Relaxed structures: Fm-3m HgF2(110) on I4mm BaSrTi2O6(100) [perovskite (110)]

2 cells of HgF2(110) on 1 of BaSrTi2O6(100), with [001] along [010]; the film is strained by +1.2% and +0.7% in the plane and −1.2% along its normal. The learned potential PET-MAD placed the film on the substrate, for up to three pairs of terminations. DFT then relaxed up to 6 Å on each side of the interface, with the rest of the substrate held and the rest of the film rigid, and the same atoms of each slab alone.

The interface (7 Ba, 48 F, 24 Hg, 42 O, 7 Sr and 14 Ti atoms), relaxed in r2SCAN+rVV10:
142
Lattice="5.5771 0 0 0 7.928 0 0 0 56" pbc="T T F"
O 1.207 2.054 6.8
O 4.337 5.779 6.799
Ba 5.574 7.88 7.722
O 2.77 7.865 7.844
Ti 2.512 1.963 7.96
O 2.804 3.895 7.959
Sr 5.548 3.917 7.971
Ti 3.041 5.895 7.968
O 4.341 1.905 9.174
O 1.213 5.858 9.154
O 1.497 1.866 9.449
O 4.062 5.955 9.455
Ti 5.515 1.982 10.684
Ba 2.774 3.931 10.725
O 5.566 3.871 10.681
Ti 0.052 5.98 10.682
O 0.016 7.843 10.692
Sr 2.796 7.917 10.717
O 1.398 1.908 12.087
O 4.179 1.908 12.087
O 1.391 5.872 12.095
O 4.186 5.872 12.095
Ti 2.788 1.984 13.485
O 2.788 3.88 13.485
Sr 0 3.954 13.485
Ti 2.788 5.948 13.485
O 2.788 7.844 13.485
Ba 0 7.895 13.485
O 1.398 1.908 14.883
O 4.179 1.908 14.883
O 1.391 5.872 14.876
O 4.186 5.872 14.876
Ti 0 1.984 16.274
O 0 3.88 16.274
Ba 2.788 3.931 16.274
Ti 0 5.948 16.274
O 0 7.844 16.274
Sr 2.788 7.918 16.274
O 1.398 1.908 17.664
O 4.179 1.908 17.664
O 1.391 5.872 17.672
O 4.186 5.872 17.672
Ti 2.788 1.984 19.062
O 2.788 3.88 19.062
Sr 0 3.954 19.062
Ti 2.788 5.948 19.062
O 2.788 7.844 19.062
Ba 0 7.895 19.062
O 1.375 1.912 20.431
O 4.21 5.877 20.422
O 4.143 1.877 20.478
O 1.424 5.877 20.473
Sr 2.788 0.016 21.822
Ba 2.781 3.946 21.812
O 5.549 3.856 21.787
Ti 0.031 2.018 21.863
Ti 5.533 5.985 21.871
O 0.043 7.823 21.857
O 1.425 1.908 23.181
O 4.12 5.927 23.165
O 4.232 1.84 23.277
O 1.284 5.786 23.324
Ti 2.839 2.058 24.492
O 2.925 3.87 24.523
Ti 2.711 5.988 24.489
O 2.7 7.814 24.514
Ba 0.016 7.927 24.996
Sr 5.488 3.979 25.128
F 1.285 2.128 25.83
F 4.229 5.928 25.855
O 1.523 5.7 26.034
O 3.991 1.828 26.052
Hg 2.963 2.053 27.731
F 4.886 4.002 27.676
Hg 2.53 5.914 27.729
F 0.924 0.107 27.755
F 3.823 6.234 29.331
F 1.724 2.35 29.371
Hg 0.016 0.24 29.645
Hg 5.553 4.198 29.663
F 4.374 2.157 29.906
F 1.174 6.129 29.926
F 4.335 0.055 31.5
F 1.265 4.043 31.534
F 1.518 0.322 31.569
Hg 2.814 2.224 31.604
F 4.077 4.283 31.559
Hg 2.763 6.183 31.599
Hg 0.003 0.211 33.5
F 1.397 2.193 33.5
F 4.186 2.193 33.5
Hg 0.003 4.175 33.5
F 1.397 6.157 33.5
F 4.186 6.157 33.5
F 1.397 0.211 35.435
F 4.186 0.211 35.435
Hg 2.791 2.193 35.435
F 1.397 4.175 35.435
F 4.186 4.175 35.435
Hg 2.791 6.157 35.435
Hg 0.003 0.211 37.371
F 1.397 2.193 37.371
F 4.186 2.193 37.371
Hg 0.003 4.175 37.371
F 1.397 6.157 37.371
F 4.186 6.157 37.371
F 1.397 0.211 39.306
F 4.186 0.211 39.306
Hg 2.791 2.193 39.306
F 1.397 4.175 39.306
F 4.186 4.175 39.306
Hg 2.791 6.157 39.306
Hg 0.003 0.211 41.241
F 1.397 2.193 41.241
F 4.186 2.193 41.241
Hg 0.003 4.175 41.241
F 1.397 6.157 41.241
F 4.186 6.157 41.241
F 1.397 0.211 43.176
F 4.186 0.211 43.176
Hg 2.791 2.193 43.176
F 1.397 4.175 43.176
F 4.186 4.175 43.176
Hg 2.791 6.157 43.176
Hg 0.004 0.215 45.1
F 1.379 2.121 45.097
F 4.196 2.277 45.102
Hg 0.004 4.179 45.1
F 1.379 6.085 45.097
F 4.196 6.241 45.102
F 1.452 0.013 47.035
F 4.133 0.424 47.032
F 1.452 3.977 47.035
F 4.133 4.388 47.032
Hg 2.792 2.198 47.108
Hg 2.792 6.162 47.108
Hg 0.006 0.221 49.024
Hg 0.006 4.185 49.024
F 1.324 1.793 49.136
F 4.254 2.622 49.141
F 1.324 5.757 49.136
F 4.254 6.586 49.141

The strained slab of Fm-3m HgF2(110) alone (48 F and 24 Hg atoms), relaxed in r2SCAN+rVV10:
72
Lattice="5.5771 0 0 0 7.928 0 0 0 35.84" pbc="T T F"
F 1.477 0.604 7.175
F 4.113 3.74 7.169
F 1.48 4.567 7.177
F 4.115 7.707 7.179
Hg 2.802 2.168 7.279
Hg 2.79 6.141 7.29
Hg 0.006 0.194 9.183
F 4.236 1.975 9.242
F 1.357 2.376 9.242
Hg 0.006 4.152 9.179
F 4.235 5.94 9.24
F 1.351 6.337 9.243
F 4.176 0.1 11.158
F 1.411 0.287 11.154
Hg 2.802 2.171 11.167
F 4.176 4.062 11.15
F 1.41 4.248 11.154
Hg 2.785 6.14 11.161
Hg 0.005 0.19 13.083
F 1.399 2.172 13.083
F 4.188 2.172 13.083
Hg 0.005 4.154 13.083
F 1.399 6.136 13.083
F 4.188 6.136 13.083
F 1.399 0.19 15.018
F 4.188 0.19 15.018
Hg 2.794 2.172 15.018
F 1.399 4.154 15.018
F 4.188 4.154 15.018
Hg 2.794 6.136 15.018
Hg 0.005 0.19 16.954
F 1.399 2.172 16.954
F 4.188 2.172 16.954
Hg 0.005 4.154 16.954
F 1.399 6.136 16.954
F 4.188 6.136 16.954
F 1.399 0.19 18.889
F 4.188 0.19 18.889
Hg 2.794 2.172 18.889
F 1.399 4.154 18.889
F 4.188 4.154 18.889
Hg 2.794 6.136 18.889
Hg 0.005 0.19 20.824
F 1.399 2.172 20.824
F 4.188 2.172 20.824
Hg 0.005 4.154 20.824
F 1.399 6.136 20.824
F 4.188 6.136 20.824
F 1.399 0.19 22.759
F 4.188 0.19 22.759
Hg 2.794 2.172 22.759
F 1.399 4.154 22.759
F 4.188 4.154 22.759
Hg 2.794 6.136 22.759
Hg 0.007 0.194 24.683
F 1.382 2.1 24.68
F 4.198 2.256 24.685
Hg 0.007 4.158 24.683
F 1.382 6.064 24.68
F 4.198 6.22 24.685
F 4.136 0.403 26.615
F 1.454 3.956 26.618
F 4.136 4.367 26.615
F 1.454 7.92 26.618
Hg 2.794 2.177 26.691
Hg 2.794 6.141 26.691
Hg 0.008 0.2 28.607
Hg 0.008 4.164 28.607
F 1.326 1.772 28.719
F 4.256 2.601 28.724
F 1.326 5.736 28.719
F 4.256 6.565 28.724
